Relaxed crystal structures

SnSe (Cmcm), relaxed in rev-vdW-DF2:
{"group": "Cmcm", "cell": {"a": 4.266, "b": 11.753, "c": 4.272}, "sites": [["Sn", "4c", 0, 0.1251, 0.25], ["Se", "4c", 0, 0.3579, 0.25]]}

SnSe (Pnma), relaxed in rev-vdW-DF2:
{"group": "Pnma", "cell": {"a": 11.628, "b": 4.193, "c": 4.473}, "sites": [["Sn", "4c", 0.1191, 0.25, 0.1075], ["Se", "4c", 0.8561, 0.25, 0.4748]]}

SnS (Pnma), relaxed in rev-vdW-DF2:
{"group": "Pnma", "cell": {"a": 11.292, "b": 4.018, "c": 4.341}, "sites": [["Sn", "4c", 0.1198, 0.25, 0.1211], ["S", "4c", 0.8519, 0.25, 0.4739]]}

PbSnS2 (Pmc21), relaxed in rev-vdW-DF2:
{"group": "Pmc2_1", "cell": {"a": 4.164, "b": 4.18, "c": 11.896}, "sites": [["Sn", "2a", 0, 1.0078, 0.12], ["Pb", "2b", 0.5, 0.5022, 0.3664], ["S", "2b", 0.5, 0.4747, 0.1134], ["S", "2a", 0, 0.9982, 0.348]]}

Sn2SeS (Pmc21), relaxed in rev-vdW-DF2:
{"group": "Pmc2_1", "cell": {"a": 4.099, "b": 4.443, "c": 11.453}, "sites": [["Sn", "2a", 0, 0.8863, 0.12], ["Sn", "2b", 0.5, 0.3459, 0.3811], ["S", "2b", 0.5, 0.2733, 0.1527], ["Se", "2a", 0, 0.7727, 0.3608]]}

SnS (Ama2), relaxed in rev-vdW-DF2:
{"group": "Ama2", "cell": {"a": 4.094, "b": 11.532, "c": 4.119}, "sites": [["Sn", "4b", 0.25, 0.1251, 0.07], ["S", "4b", 0.25, 0.3506, 0.0325]]}

PbSnSeS (P4mm), relaxed in rev-vdW-DF2:
{"group": "P4mm", "cell": {"a": 4.241, "c": 6.093}, "sites": [["Pb", "1a", 0, 0, 0], ["Sn", "1b", 0.5, 0.5, 0.4799], ["Se", "1a", 0, 0, 0.5069], ["S", "1b", 0.5, 0.5, 0.0366]]}

Sn2SeS (Pmn21), relaxed in rev-vdW-DF2:
{"group": "Pmn2_1", "cell": {"a": 4.101, "b": 11.446, "c": 4.43}, "sites": [["Sn", "2a", 0, 0.8735, 0.123], ["S", "2a", 0, 0.1007, 0.0157], ["Sn", "2a", 0, 0.3641, 0.3915], ["Se", "2a", 0, 0.6062, 0.4678]]}

PbSnSeS (P4/nmm), relaxed in rev-vdW-DF2:
{"group": "P4/nmm", "origin": 2, "cell": {"a": 4.239, "c": 11.998}, "sites": [["Pb", "2c", 0.25, 0.25, 0.1226], ["Sn", "2c", 0.25, 0.25, 0.6304], ["Se", "2c", 0.25, 0.25, 0.3759], ["S", "2c", 0.25, 0.25, 0.8712]]}

PbSn3Se2S2 (Pm), relaxed in rev-vdW-DF2:
{"group": "Pm", "cell": {"a": 11.574, "b": 4.153, "c": 4.392, "beta": 89.79}, "sites": [["Pb", "1a", 0.87, 0, 0.11], ["Sn", "1b", 0.1221, 0.5, 0.6181], ["S", "1a", 0.1063, 0, 0.0134], ["S", "1b", 0.8979, 0.5, 0.5419], ["Sn", "1a", 0.3567, 0, 0.3818], ["Sn", "1b", 0.6247, 0.5, 0.8824], ["Se", "1a", 0.6003, 0, 0.4592], ["Se", "1b", 0.3891, 0.5, 0.9571]]}
